Relaxed structures from a DFT study of an O vacancy holding one H in amorphous In-Ga-Zn oxide (In:Ga:Zn = 5:1:6)

They can include metastable forms and reference structures, such as a clean host or a free molecule. Learned potentials proposed many of the starting structures, and made any amorphous part.

A periodic cell (Ga6HIn30O89Zn36, charge -1), relaxed in HSE06:
162
Lattice="12.7285 0 0 0 12.7285 0 0 0 12.7285" pbc="T T T"
O 8.163 2.977 0.078
O 7.329 12.586 0.06
In 4.892 5.036 0.328
O 0.096 5.435 0.314
O 5.268 7.165 0.252
Ga 12.456 7.289 0.298
O 11.694 2.365 0.405
Zn 11.267 4.302 0.449
O 8.285 5.866 0.424
In 7.047 10.426 0.483
Zn 3.96 1.282 0.969
Zn 9.179 7.439 0.992
O 11.985 9.987 1.008
O 2.755 5.597 1.082
O 3.372 8.953 1.215
O 9.028 10.462 1.291
O 2.093 1.171 1.389
In 10.756 11.679 1.44
O 9.719 0.82 1.498
Zn 1.315 12.033 1.511
O 5.761 1.412 1.773
Zn 5.182 8.336 1.848
In 8.219 4.338 1.874
O 0.491 7.687 1.947
In 7.741 0.69 2.119
O 10.27 4.043 2.095
O 6.012 4.617 2.16
O 12.366 0.118 2.262
In 1.007 5.518 2.286
O 6.386 9.763 2.323
In 11.269 2.078 2.484
Zn 1.922 8.924 2.509
O 9.981 7.938 2.691
O 0.291 3.37 2.829
Zn 11.771 8.912 2.795
Zn 8.877 9.621 2.999
O 1.491 10.787 3.017
O 7.858 2.63 3.098
In 1.832 2.045 3.327
In 5.702 2.818 3.443
O 5.095 7.17 3.394
O 8.097 5.766 3.544
O 3.634 2.99 3.63
O 10.691 10.885 3.608
Ga 6.262 5.809 3.667
O 12.097 6.082 3.699
O 7.817 12.127 3.65
O 4.621 12.16 3.885
Zn 12.604 11.869 3.985
In 10.072 6.231 4.101
O 1.785 5.455 4.187
In 6.302 10.779 4.22
O 10.517 1.37 4.331
O 2.291 8.372 4.364
In 2.962 11.135 4.422
Zn 9.225 2.852 4.504
Zn 9.529 12.428 4.472
O 1.647 0.306 4.552
Zn 0.743 7.185 4.826
Ga 4.053 7.864 4.752
O 8.293 9.643 4.808
In 12.655 4.364 4.866
O 5.524 4.665 4.933
O 12.315 8.901 4.856
O 4.593 9.621 4.92
O 6.089 1.714 5.148
O 10.6 4.284 5.109
In 3.333 4.507 5.088
O 1.282 2.852 5.342
Zn 4.876 0.357 5.576
In 10.46 9.86 5.594
O 9.943 7.498 5.842
O 12.247 11.505 5.893
O 3.782 6.555 6.007
Zn 8.089 8.152 6.031
Ga 1.641 1.245 6.17
O 8.432 3.232 6.193
O 6.419 7.323 6.238
O 5.977 11.518 6.31
In 0.722 9.911 6.439
O 9.574 11.764 6.368
O 0.199 5.944 6.469
O 2.595 11.03 6.544
Ga 6.999 2.268 6.597
O 3.435 1.067 6.789
Zn 10.172 3.631 6.926
Zn 4.538 10.29 6.866
In 5.664 5.477 6.976
O 3.018 4.172 7.087
In 11.278 0.171 7.191
H 7.638 5.615 7.276
In 11.393 7.061 7.354
Zn 2.981 7.524 7.479
O 11.339 9.228 7.523
In 7.727 11.547 7.474
O 0.517 0.954 7.574
O 5.849 3.313 7.576
O 7.558 0.889 7.747
O 1.321 8.502 7.713
O 7.841 9.468 7.72
Zn 3.968 2.672 7.807
Zn 1.443 5.062 7.767
O 10.529 1.984 7.934
Zn 6.25 8.2 7.963
O 4.39 8.767 7.973
O 10.373 5.232 8.061
Zn 3.156 12.309 8.137
Zn 8.461 5.438 8.582
O 0.39 3.836 8.916
O 2.266 6.402 8.986
O 11.015 11.835 8.963
In 8.817 1.764 9.114
O 4.536 11.341 9.101
Ga 11.238 10.04 9.204
O 2.625 0.812 9.541
In 0.893 1.942 9.453
O 8.116 3.673 9.521
In 4.197 5.514 9.466
O 11.927 6.929 9.515
Zn 6.16 3.257 9.586
O 4.194 3.359 9.633
In 11.576 4.836 9.718
Zn 7.992 9.535 9.729
In 1.209 8.101 9.797
Zn 4.618 9.454 9.836
O 6.368 8.415 9.94
O 7.605 11.495 9.861
O 9.87 9.284 10.208
O 0.046 9.838 10.207
O 8.615 6.446 10.26
O 6.52 1.48 10.465
Zn 10.271 7.391 10.557
In 5.652 12.257 10.588
Zn 11.362 12.62 10.699
O 9.711 1.11 10.817
O 3.13 8.892 10.891
O 0.328 0.665 11.042
Zn 3.558 2.31 11.079
Zn 2.236 12.549 11.162
O 6.288 5.056 11.326
Zn 8.684 12.227 11.347
O 10.521 4.355 11.361
In 8.422 4.612 11.423
O 3.457 5.658 11.393
O 1.713 2.964 11.468
In 6.867 7.149 11.54
O 4.083 0.48 11.853
O 1.026 7.926 11.937
O 5.396 10.584 11.919
O 10.42 11.521 11.999
Zn 0.373 9.975 12.127
Zn 1.923 4.695 12.197
Zn 10.006 9.607 12.309
O 8.026 8.664 12.443
Zn 3.569 10.261 12.441
In 6.385 1.922 12.47
In 3.099 7.432 12.47
O 10.767 7.669 12.463
O 1.862 11.236 12.518
Zn 9.872 1.921 12.55
Zn 0.716 1.822 12.679
O 4.582 3.008 12.698

A periodic cell (Ga6HIn30O89Zn36, charge +1), relaxed in r2SCAN:
162
Lattice="12.7285 0 0 0 12.7285 0 0 0 12.7285" pbc="T T T"
O 8.208 3.018 0.009
O 7.341 12.619 0.014
O 0.103 5.455 0.286
O 5.252 7.137 0.301
Ga 12.447 7.316 0.277
O 11.719 2.379 0.405
Zn 11.287 4.307 0.394
O 8.29 5.91 0.355
In 4.724 5.027 0.511
In 7.056 10.478 0.499
Zn 3.972 1.261 0.939
Zn 9.225 7.445 1.014
O 11.955 10.001 0.977
O 2.716 5.614 1.095
O 3.374 8.981 1.202
O 2.095 1.178 1.318
O 9.016 10.535 1.347
In 10.757 11.715 1.446
O 9.728 0.866 1.505
Zn 1.307 12.051 1.481
O 5.769 1.386 1.738
In 8.242 4.346 1.816
Zn 5.186 8.378 1.842
O 0.464 7.714 1.937
In 7.748 0.65 2.115
O 10.301 4.113 2.053
O 6.02 4.583 2.139
O 12.374 0.154 2.28
In 0.967 5.542 2.298
O 6.403 9.766 2.337
Zn 1.878 8.968 2.44
In 11.261 2.117 2.501
O 9.983 7.972 2.701
Zn 11.759 8.968 2.796
O 0.296 3.387 2.876
Zn 8.8 9.618 3.018
O 1.473 10.815 2.989
O 7.883 2.635 3.061
In 1.826 2.004 3.268
In 5.719 2.771 3.406
O 5.131 7.179 3.386
O 3.64 2.971 3.509
O 8.091 5.769 3.503
Ga 6.26 5.776 3.606
O 10.682 10.873 3.615
O 12.111 6.102 3.71
O 7.842 12.09 3.663
O 4.603 12.12 3.894
Zn 12.615 11.883 3.981
In 10.068 6.253 4.076
O 1.835 5.558 4.192
O 2.298 8.454 4.319
In 6.312 10.763 4.264
O 10.5 1.405 4.38
In 2.964 11.044 4.433
O 1.625 0.322 4.542
Zn 9.197 2.896 4.502
Zn 9.536 12.453 4.476
Ga 4.012 7.878 4.676
Zn 0.737 7.244 4.805
O 8.178 9.516 4.844
In 12.664 4.382 4.885
O 5.499 4.65 4.887
O 12.344 8.927 4.856
In 3.279 4.404 5.016
O 4.655 9.574 5.002
O 6.14 1.627 5.072
O 10.59 4.299 5.074
O 1.428 2.949 5.373
Zn 4.853 0.343 5.569
In 10.454 9.859 5.569
O 9.981 7.54 5.824
O 12.229 11.55 5.873
O 3.955 6.648 6.033
Ga 1.634 1.26 6.145
O 8.35 3.4 6.17
Zn 8.146 8.152 6.232
O 5.981 11.55 6.346
O 9.541 11.742 6.358
Ga 7.033 2.236 6.506
O 0.217 5.96 6.451
In 0.698 9.975 6.477
O 2.628 11.013 6.573
O 3.427 1.08 6.761
Zn 10.143 3.693 6.885
In 5.484 5.321 6.937
Zn 4.621 10.271 6.949
In 11.243 0.219 7.149
O 3.19 4.307 7.109
O 7.234 6.583 7.184
In 11.426 7.122 7.332
O 0.496 0.984 7.536
O 5.782 3.223 7.453
Zn 3.015 7.6 7.45
O 11.362 9.29 7.519
In 7.724 11.548 7.518
O 7.606 0.94 7.723
Zn 1.479 5.101 7.691
O 1.346 8.514 7.686
Zn 3.875 2.631 7.833
O 7.766 9.41 7.764
O 10.545 2.078 7.893
O 10.283 5.317 8.006
O 4.544 8.678 7.992
Zn 3.14 12.296 8.112
Zn 6.327 7.991 8.213
Zn 8.38 5.592 8.448
O 0.423 3.868 8.8
O 2.242 6.437 8.942
O 10.954 11.897 8.947
In 8.857 1.851 9.096
O 4.532 11.318 9.07
Ga 11.213 10.102 9.199
Zn 6.164 2.975 9.348
In 0.873 1.967 9.416
O 8.007 3.786 9.403
In 4.08 5.548 9.429
O 2.65 0.859 9.487
O 11.923 6.971 9.486
O 4.26 3.374 9.634
In 11.595 4.867 9.605
In 1.195 8.157 9.781
Zn 7.989 9.541 9.789
O 7.603 11.497 9.825
Zn 4.641 9.462 9.86
O 6.369 8.447 10.113
O 8.555 6.482 10.244
O 9.868 9.306 10.207
O 0.041 9.91 10.182
O 6.584 1.45 10.443
Zn 10.251 7.406 10.528
In 5.644 12.246 10.583
Zn 11.37 12.641 10.69
O 9.727 1.156 10.796
H 5.807 4.739 10.803
O 3.117 8.917 10.855
O 0.342 0.672 11.008
Zn 3.541 2.336 11.073
Zn 2.241 12.565 11.111
O 10.591 4.338 11.278
In 8.525 4.621 11.333
Zn 8.689 12.258 11.298
O 1.696 3.004 11.406
O 3.456 5.647 11.406
O 6.33 5.008 11.568
In 6.921 7.197 11.699
O 4.081 0.495 11.806
O 1.019 7.963 11.921
O 5.386 10.589 11.93
O 10.406 11.555 11.986
Zn 0.343 10.022 12.102
Zn 1.851 4.735 12.162
Zn 10.026 9.637 12.333
In 3.097 7.472 12.439
O 10.757 7.668 12.433
Zn 3.556 10.309 12.438
Zn 9.902 1.917 12.545
In 6.409 1.959 12.451
O 8.092 8.724 12.504
O 1.851 11.261 12.486
Zn 0.727 1.833 12.635
O 4.573 3.015 12.684

A periodic cell (Ga6HIn30O89Zn36, charge +1), relaxed in HSE06:
162
Lattice="12.7285 0 0 0 12.7285 0 0 0 12.7285" pbc="T T T"
O 8.192 3.024 0.001
O 7.343 12.622 0.038
O 0.107 5.449 0.304
O 5.259 7.127 0.299
Ga 12.456 7.306 0.272
O 11.706 2.364 0.398
Zn 11.292 4.294 0.392
O 8.293 5.901 0.36
In 4.735 5.029 0.501
In 7.06 10.485 0.514
Zn 3.965 1.269 0.931
Zn 9.229 7.443 1.009
O 11.936 9.997 0.967
O 2.727 5.609 1.089
O 3.372 8.959 1.192
O 2.088 1.182 1.338
O 9.014 10.528 1.358
In 10.741 11.709 1.437
O 9.716 0.855 1.499
Zn 1.309 12.052 1.494
O 5.769 1.394 1.738
In 8.24 4.344 1.814
Zn 5.184 8.369 1.845
O 0.467 7.716 1.928
O 10.285 4.074 2.039
In 7.746 0.661 2.124
O 6.014 4.589 2.143
O 12.353 0.126 2.269
In 0.977 5.552 2.292
O 6.37 9.792 2.326
In 11.257 2.1 2.483
Zn 1.896 8.959 2.454
O 9.98 7.958 2.708
Zn 11.751 8.951 2.782
O 0.289 3.375 2.865
Zn 8.831 9.623 3.04
O 1.496 10.812 3.007
O 7.866 2.642 3.051
In 1.827 2.024 3.273
In 5.714 2.775 3.4
O 5.166 7.195 3.408
O 3.642 2.97 3.527
O 8.101 5.753 3.506
Ga 6.269 5.772 3.611
O 10.672 10.858 3.635
O 12.108 6.099 3.694
O 7.827 12.108 3.667
O 4.618 12.134 3.903
Zn 12.614 11.878 3.982
In 10.071 6.256 4.086
O 1.824 5.523 4.179
O 10.483 1.406 4.341
O 2.298 8.402 4.309
In 6.31 10.764 4.252
In 2.973 11.095 4.431
O 1.62 0.341 4.533
Zn 9.2 2.905 4.482
Zn 9.53 12.445 4.486
Ga 4.019 7.884 4.677
Zn 0.732 7.23 4.801
O 8.165 9.525 4.845
In 12.665 4.382 4.856
O 5.491 4.669 4.896
O 12.353 8.929 4.867
In 3.284 4.412 5.012
O 4.633 9.594 4.977
O 6.13 1.668 5.083
O 10.605 4.307 5.067
O 1.41 2.951 5.364
Zn 4.881 0.352 5.576
In 10.479 9.865 5.584
O 9.981 7.541 5.824
O 12.241 11.537 5.885
O 3.958 6.661 6.034
Ga 1.634 1.272 6.139
O 8.372 3.384 6.165
Zn 8.15 8.168 6.24
O 5.991 11.547 6.344
O 0.203 5.962 6.446
O 9.552 11.737 6.374
Ga 7.039 2.255 6.513
In 0.715 9.96 6.465
O 2.622 11.021 6.549
O 3.424 1.085 6.758
Zn 10.161 3.683 6.87
In 5.475 5.341 6.943
Zn 4.614 10.271 6.925
O 3.171 4.306 7.085
In 11.264 0.193 7.17
O 7.231 6.583 7.193
In 11.412 7.106 7.327
O 0.499 0.995 7.531
O 5.8 3.248 7.462
Zn 3.032 7.604 7.469
O 11.365 9.267 7.521
In 7.723 11.556 7.515
O 7.607 0.95 7.727
Zn 1.459 5.09 7.693
O 1.381 8.555 7.712
Zn 3.892 2.651 7.808
O 7.765 9.425 7.767
O 10.55 2.051 7.87
O 10.283 5.303 8.004
O 4.563 8.691 7.985
Zn 3.141 12.308 8.111
Zn 6.337 7.992 8.233
Zn 8.378 5.581 8.455
O 0.409 3.86 8.828
O 2.23 6.432 8.939
O 10.991 11.874 8.95
In 8.878 1.86 9.072
O 4.516 11.327 9.086
Ga 11.222 10.079 9.201
In 0.875 1.962 9.416
Zn 6.165 2.965 9.359
O 8.015 3.767 9.419
In 4.061 5.535 9.423
O 2.631 0.858 9.488
O 11.91 6.957 9.472
O 4.256 3.373 9.623
In 11.582 4.867 9.602
In 1.194 8.147 9.781
Zn 4.636 9.461 9.85
Zn 7.986 9.559 9.785
O 7.589 11.508 9.817
O 6.373 8.45 10.129
O 9.867 9.304 10.206
O 0.034 9.875 10.195
O 8.555 6.473 10.251
O 6.539 1.437 10.468
Zn 10.248 7.408 10.535
In 5.625 12.243 10.589
Zn 11.355 12.639 10.694
O 9.71 1.161 10.78
H 5.832 4.809 10.768
O 3.124 8.908 10.862
O 0.33 0.682 11
Zn 3.547 2.337 11.067
Zn 2.227 12.57 11.12
O 10.586 4.357 11.274
In 8.524 4.624 11.339
Zn 8.666 12.275 11.294
O 1.704 3 11.416
O 3.463 5.651 11.4
O 6.339 5.035 11.551
In 6.929 7.205 11.706
O 4.061 0.496 11.81
O 1.03 7.933 11.912
O 5.396 10.612 11.947
O 10.383 11.564 11.989
Zn 0.364 10.005 12.112
Zn 1.863 4.732 12.166
Zn 10.029 9.639 12.333
In 3.109 7.464 12.431
O 10.767 7.662 12.437
Zn 3.563 10.297 12.443
Zn 9.882 1.91 12.544
In 6.409 1.954 12.461
O 8.088 8.727 12.517
O 1.853 11.257 12.496
Zn 0.721 1.838 12.632
O 4.589 3.024 12.68

A periodic cell (Ga6HIn30O89Zn36, charge +1), relaxed in r2SCAN:
162
Lattice="12.7285 0 0 0 12.7285 0 0 0 12.7285" pbc="T T T"
O 8.227 3.011 0.051
O 0.091 5.447 0.299
O 5.276 7.127 0.327
Ga 12.473 7.305 0.273
O 11.687 2.354 0.415
Zn 11.286 4.28 0.394
In 4.811 5.001 0.378
O 8.318 5.982 0.387
In 6.999 10.463 0.372
Zn 3.939 1.233 0.928
O 2.731 5.588 1.128
O 12.119 10.065 1.056
Zn 9.501 7.194 1.168
O 3.373 8.987 1.219
O 9.012 10.208 1.191
O 2.053 1.103 1.3
In 10.69 11.595 1.431
Zn 1.197 11.967 1.438
O 9.706 0.768 1.479
O 5.765 1.402 1.696
In 8.236 4.328 1.838
O 0.474 7.685 1.938
Zn 5.19 8.357 1.852
In 7.714 0.653 2.07
O 10.291 4.109 2.056
O 6.037 4.572 2.119
O 6.401 9.775 2.235
O 12.309 0.107 2.289
In 0.964 5.518 2.311
In 11.226 2.065 2.501
Zn 1.873 8.961 2.474
O 10.049 7.925 2.791
Zn 11.81 8.961 2.825
O 0.259 3.357 2.867
Zn 8.788 9.553 3.014
O 1.464 10.806 3.004
O 7.889 2.599 3.064
In 1.799 1.986 3.217
In 5.721 2.759 3.396
O 5.158 7.191 3.399
O 3.638 2.901 3.472
O 8.095 5.759 3.516
O 7.869 12.001 3.539
Ga 6.253 5.76 3.601
O 10.577 10.784 3.577
O 12.106 6.073 3.744
O 4.65 12.195 3.85
Zn 12.6 11.9 3.981
O 1.837 5.511 4.196
In 10.064 6.205 4.174
In 6.304 10.753 4.187
O 2.257 8.38 4.321
O 10.462 1.352 4.384
In 2.966 11.186 4.368
O 1.616 0.326 4.525
Zn 9.176 2.849 4.538
Zn 9.498 12.396 4.468
Ga 3.991 7.883 4.649
Zn 0.743 7.193 4.835
O 12.342 8.901 4.844
O 8.089 9.455 4.843
In 12.665 4.36 4.908
O 5.481 4.637 4.876
O 4.585 9.625 4.864
In 3.28 4.329 4.969
O 6.153 1.678 5.102
O 10.595 4.258 5.119
O 1.422 2.936 5.336
Zn 4.897 0.365 5.563
In 10.466 9.815 5.571
O 12.201 11.515 5.839
O 9.95 7.552 5.877
Ga 1.632 1.279 6.126
O 4.023 6.731 6.055
O 8.334 3.418 6.174
Zn 8.078 8.139 6.265
O 6.008 11.524 6.268
In 0.732 9.942 6.421
O 9.512 11.665 6.353
O 0.254 5.957 6.483
O 2.626 11.063 6.517
Ga 7.011 2.274 6.573
O 3.437 1.135 6.714
Zn 4.582 10.303 6.776
Zn 10.111 3.655 6.935
O 3.223 4.299 7.037
In 5.44 5.308 6.952
In 11.216 0.202 7.132
O 7.181 6.645 7.242
In 11.437 7.09 7.349
O 0.477 0.98 7.498
Zn 3.063 7.599 7.465
O 11.445 9.256 7.493
In 7.688 11.527 7.528
O 5.824 3.246 7.582
O 7.606 0.9 7.681
Zn 1.566 5.101 7.729
O 1.433 8.569 7.717
Zn 3.929 2.654 7.846
O 10.489 2.027 7.926
O 7.681 9.382 7.948
O 10.284 5.322 8.007
O 4.507 8.855 7.995
Zn 3.077 12.386 8.031
Zn 6.229 8.052 8.284
Zn 8.369 5.62 8.436
O 0.423 3.862 8.77
O 11.02 11.862 8.926
O 2.375 6.434 8.951
O 4.574 11.558 8.964
In 8.751 1.812 9.128
Ga 11.343 10.081 9.165
In 0.829 1.955 9.403
O 8.098 3.809 9.354
O 2.588 0.848 9.476
O 11.97 6.915 9.503
Zn 6.144 3.349 9.599
O 4.163 3.385 9.636
In 11.577 4.808 9.604
In 4.255 5.566 9.581
Zn 4.128 9.876 9.634
In 1.211 8.063 9.779
O 7.613 11.56 9.808
Zn 8.096 9.617 9.876
O 5.632 7.497 10.115
O 10.012 9.257 10.135
O 8.549 6.512 10.244
O 0.155 9.888 10.164
O 6.612 1.577 10.434
Zn 10.278 7.353 10.502
H 4.87 8.009 10.467
In 5.675 12.356 10.579
Zn 11.346 12.616 10.68
O 9.727 1.14 10.797
O 3.207 8.815 10.839
O 0.31 0.657 11.007
Zn 3.484 2.337 11.062
Zn 2.218 12.564 11.103
O 10.553 4.401 11.302
In 8.466 4.597 11.317
Zn 8.695 12.264 11.321
O 1.635 2.993 11.419
O 6.312 4.872 11.419
O 3.416 5.66 11.45
In 6.949 7.061 11.733
O 4.066 0.511 11.777
O 7.823 9 11.753
O 5.325 10.61 11.789
O 1.047 7.957 11.925
O 10.398 11.491 11.974
Zn 0.337 10.008 12.085
Zn 1.866 4.691 12.212
Zn 9.902 9.565 12.196
In 6.368 2.076 12.437
Zn 3.569 10.293 12.447
In 3.069 7.425 12.547
O 10.76 7.686 12.45
O 1.869 11.235 12.453
Zn 0.696 1.796 12.638
Zn 9.886 1.886 12.55
O 4.475 2.989 12.712
O 7.309 12.586 12.71

A periodic cell (Ga6HIn30O89Zn36, charge +1), relaxed in HSE06:
162
Lattice="12.7285 0 0 0 12.7285 0 0 0 12.7285" pbc="T T T"
O 8.201 3.014 0.043
O 7.328 12.601 0.023
O 0.088 5.442 0.306
O 5.287 7.121 0.332
Ga 12.483 7.299 0.269
O 11.672 2.342 0.402
Zn 11.284 4.27 0.388
In 4.843 5.003 0.357
O 8.319 5.977 0.394
In 7.013 10.479 0.397
Zn 3.936 1.251 0.919
O 12.08 10.044 1.041
O 2.734 5.589 1.109
Zn 9.506 7.193 1.163
O 3.375 8.965 1.207
O 9.015 10.219 1.214
O 2.05 1.126 1.319
In 10.683 11.596 1.427
O 9.698 0.763 1.482
Zn 1.216 11.988 1.452
O 5.763 1.401 1.711
In 8.229 4.325 1.833
O 0.475 7.685 1.931
Zn 5.194 8.353 1.857
O 10.271 4.071 2.038
In 7.718 0.664 2.099
O 6.035 4.579 2.127
O 6.389 9.788 2.234
O 12.294 0.082 2.274
In 0.972 5.525 2.293
In 11.226 2.05 2.48
Zn 1.888 8.954 2.473
O 0.252 3.351 2.847
O 10.042 7.916 2.797
Zn 11.798 8.951 2.812
Zn 8.803 9.556 3.038
O 1.483 10.806 3.005
O 7.871 2.611 3.058
In 1.806 2.02 3.227
In 5.712 2.768 3.393
O 5.189 7.2 3.417
O 3.638 2.924 3.497
O 8.107 5.744 3.519
Ga 6.265 5.756 3.611
O 10.579 10.774 3.602
O 7.856 12.021 3.563
O 12.097 6.071 3.724
O 4.657 12.189 3.862
Zn 12.61 11.898 3.98
O 1.818 5.484 4.174
In 10.065 6.213 4.18
In 6.303 10.748 4.183
O 10.453 1.356 4.345
O 2.264 8.345 4.302
In 2.969 11.212 4.359
O 1.612 0.345 4.508
Zn 9.182 2.86 4.518
Zn 9.501 12.39 4.482
Ga 3.997 7.88 4.645
Zn 0.737 7.182 4.816
O 8.059 9.461 4.842
O 4.571 9.628 4.841
In 12.662 4.363 4.872
O 5.481 4.658 4.894
O 12.364 8.909 4.854
In 3.289 4.367 4.973
O 6.144 1.701 5.1
O 10.606 4.275 5.115
O 1.394 2.938 5.319
Zn 4.915 0.369 5.565
In 10.508 9.824 5.586
O 9.96 7.567 5.871
O 12.219 11.504 5.852
O 3.988 6.705 6.03
Ga 1.629 1.293 6.112
O 8.357 3.387 6.172
Zn 8.088 8.162 6.276
O 6.01 11.52 6.277
In 0.751 9.929 6.423
O 9.529 11.651 6.372
O 0.241 5.966 6.477
O 2.62 11.068 6.485
Ga 7.014 2.277 6.567
O 3.428 1.137 6.705
Zn 4.569 10.297 6.744
Zn 10.128 3.642 6.921
O 3.178 4.283 7.02
In 5.428 5.329 6.976
In 11.243 0.175 7.154
O 7.191 6.648 7.236
In 11.419 7.071 7.342
O 0.485 0.99 7.492
Zn 3.06 7.569 7.469
O 11.463 9.232 7.5
In 7.688 11.525 7.524
O 5.83 3.253 7.566
O 7.61 0.899 7.681
Zn 1.534 5.082 7.74
Zn 3.933 2.672 7.826
O 1.49 8.634 7.762
O 10.495 1.998 7.905
O 4.518 8.834 7.946
O 10.277 5.309 8.005
O 7.683 9.393 7.956
Zn 3.069 12.404 8.022
Zn 6.238 8.044 8.29
Zn 8.359 5.609 8.447
O 0.389 3.853 8.805
O 11.063 11.842 8.933
O 2.345 6.426 8.957
O 4.518 11.541 8.987
In 8.773 1.813 9.101
Ga 11.354 10.06 9.171
In 0.83 1.953 9.401
O 8.092 3.784 9.369
O 2.572 0.856 9.472
O 11.951 6.903 9.49
Zn 6.142 3.299 9.58
O 4.173 3.391 9.627
In 11.549 4.811 9.608
In 4.262 5.57 9.564
Zn 4.066 9.824 9.557
In 1.193 8.041 9.779
O 7.59 11.56 9.806
Zn 8.095 9.631 9.893
O 5.679 7.59 10.14
O 10.011 9.259 10.137
O 8.553 6.501 10.249
O 0.146 9.849 10.183
O 6.572 1.539 10.453
Zn 10.27 7.361 10.515
H 4.908 8.066 10.504
In 5.638 12.331 10.573
Zn 11.331 12.618 10.688
O 9.707 1.146 10.783
O 3.221 8.828 10.862
O 0.299 0.673 10.998
Zn 3.5 2.349 11.057
Zn 2.208 12.58 11.111
O 10.532 4.406 11.297
In 8.445 4.597 11.32
Zn 8.666 12.282 11.317
O 1.652 2.995 11.426
O 6.322 4.925 11.421
O 3.443 5.666 11.438
In 6.958 7.071 11.741
O 4.047 0.519 11.777
O 7.837 9.006 11.784
O 5.345 10.658 11.848
O 1.063 7.926 11.918
O 10.373 11.505 11.979
Zn 0.368 9.994 12.102
Zn 1.888 4.697 12.204
Zn 9.91 9.575 12.21
Zn 3.578 10.281 12.444
In 6.377 2.022 12.451
In 3.091 7.415 12.537
O 10.77 7.681 12.456
O 1.873 11.24 12.464
Zn 0.691 1.814 12.632
Zn 9.861 1.882 12.552
O 4.517 2.994 12.703

A periodic cell (Ga6HIn30O89Zn36, charge +1), relaxed in r2SCAN:
162
Lattice="12.7285 0 0 0 12.7285 0 0 0 12.7285" pbc="T T T"
O 8.189 3.012 0.026
In 4.845 5.008 0.311
O 0.106 5.446 0.315
O 5.271 7.137 0.28
Ga 12.464 7.301 0.301
O 11.703 2.42 0.434
Zn 11.252 4.349 0.441
O 8.266 5.904 0.364
In 7.049 10.448 0.457
Zn 3.964 1.256 0.928
Zn 9.21 7.44 0.998
O 2.764 5.573 1.094
O 12.099 10.105 1.059
O 3.401 8.984 1.22
O 2.084 1.115 1.287
O 9.027 10.502 1.325
In 10.759 11.719 1.447
O 9.737 0.865 1.482
Zn 1.243 11.982 1.455
O 5.778 1.358 1.707
In 8.215 4.343 1.823
Zn 5.213 8.347 1.842
O 0.481 7.708 1.962
In 7.761 0.644 2.082
O 10.282 4.159 2.12
O 5.99 4.578 2.129
O 12.383 0.185 2.32
In 1.034 5.506 2.297
O 6.401 9.777 2.308
Zn 1.887 8.998 2.439
In 11.24 2.136 2.518
O 10.003 7.947 2.687
Zn 11.755 9 2.774
O 0.309 3.374 2.894
Zn 8.814 9.591 3.004
O 1.493 10.829 3.02
O 7.875 2.617 3.065
In 1.776 1.919 3.228
In 5.714 2.741 3.356
O 3.622 2.851 3.438
O 5.155 7.226 3.438
O 8.065 5.755 3.52
Ga 6.226 5.766 3.602
O 10.672 10.874 3.608
O 12.137 6.075 3.718
O 7.832 12.122 3.663
O 4.65 12.204 3.888
Zn 12.603 11.864 3.991
In 10.073 6.199 4.051
O 1.877 5.519 4.211
In 6.311 10.774 4.229
O 2.27 8.407 4.3
O 10.479 1.415 4.378
In 2.986 11.164 4.421
Zn 9.18 2.896 4.526
Zn 9.534 12.453 4.471
O 1.643 0.311 4.579
Zn 0.681 7.285 4.661
Ga 3.995 7.932 4.679
O 12.351 8.966 4.841
O 8.175 9.504 4.819
In 3.268 4.236 4.949
In 12.712 4.388 4.908
O 5.404 4.725 4.912
O 4.601 9.651 4.956
O 10.65 4.287 5.126
O 6.032 1.818 5.169
O 1.431 2.921 5.395
Zn 4.915 0.376 5.591
In 10.463 9.849 5.577
O 10.025 7.515 5.798
O 12.235 11.556 5.883
Ga 1.662 1.246 6.185
O 8.357 3.455 6.167
O 3.946 6.902 6.202
Zn 8.176 8.119 6.18
O 6.013 11.556 6.305
O 9.561 11.727 6.339
O 0.409 6.037 6.521
In 0.718 9.991 6.478
Ga 7.011 2.349 6.59
O 2.639 11.057 6.57
O 3.458 1.101 6.803
Zn 10.156 3.627 6.919
Zn 4.596 10.358 6.92
O 3.23 4.308 7.026
In 5.414 5.379 6.964
O 7.262 6.576 7.148
Zn 2.244 7.055 7.062
In 11.232 0.216 7.166
In 11.452 7.09 7.339
H 4.33 8.014 7.345
O 11.396 9.26 7.509
In 7.749 11.554 7.477
O 0.498 0.976 7.555
O 5.86 3.357 7.625
O 7.576 0.93 7.662
O 1.419 8.607 7.747
O 7.885 9.427 7.747
Zn 4 2.652 7.834
Zn 1.517 4.769 7.841
O 10.45 2.008 7.927
O 4.741 8.715 7.908
O 10.339 5.302 7.978
Zn 3.135 12.296 8.132
Zn 6.531 7.99 8.258
Zn 8.421 5.564 8.403
O 0.278 3.742 8.826
O 2.18 6.314 8.934
O 10.999 11.856 8.944
O 4.573 11.284 9.02
In 8.713 1.808 9.142
Ga 11.271 10.065 9.194
O 8.106 3.81 9.374
O 2.62 0.783 9.533
In 0.845 1.885 9.476
In 4.149 5.618 9.508
O 11.94 6.951 9.504
O 4.117 3.421 9.611
Zn 6.122 3.434 9.664
In 11.538 4.864 9.661
In 1.277 8.115 9.801
Zn 8.043 9.6 9.785
O 7.625 11.551 9.805
Zn 4.691 9.475 9.904
O 6.415 8.505 10.102
O 8.595 6.505 10.197
O 9.903 9.311 10.207
O 0.086 9.866 10.186
O 6.574 1.565 10.379
Zn 10.275 7.408 10.538
In 5.664 12.296 10.521
Zn 11.348 12.622 10.679
O 9.721 1.143 10.8
O 3.169 8.843 10.844
Zn 3.529 2.32 11.049
O 0.321 0.619 11.079
Zn 2.251 12.524 11.155
O 10.533 4.367 11.343
In 8.441 4.637 11.328
O 6.261 5.007 11.271
Zn 8.711 12.248 11.324
O 1.67 2.97 11.417
O 3.397 5.673 11.41
In 6.909 7.132 11.62
O 4.122 0.491 11.785
O 5.393 10.597 11.86
O 1.038 7.96 11.95
O 10.422 11.524 11.998
Zn 0.345 9.994 12.097
Zn 1.867 4.693 12.186
Zn 9.968 9.627 12.299
In 6.404 1.935 12.421
Zn 3.591 10.279 12.434
Zn 9.908 1.957 12.523
In 3.091 7.446 12.507
O 10.782 7.716 12.457
O 8.071 8.689 12.471
O 1.884 11.209 12.49
Zn 0.699 1.819 12.664
O 4.564 2.983 12.665
O 7.34 12.597 12.719
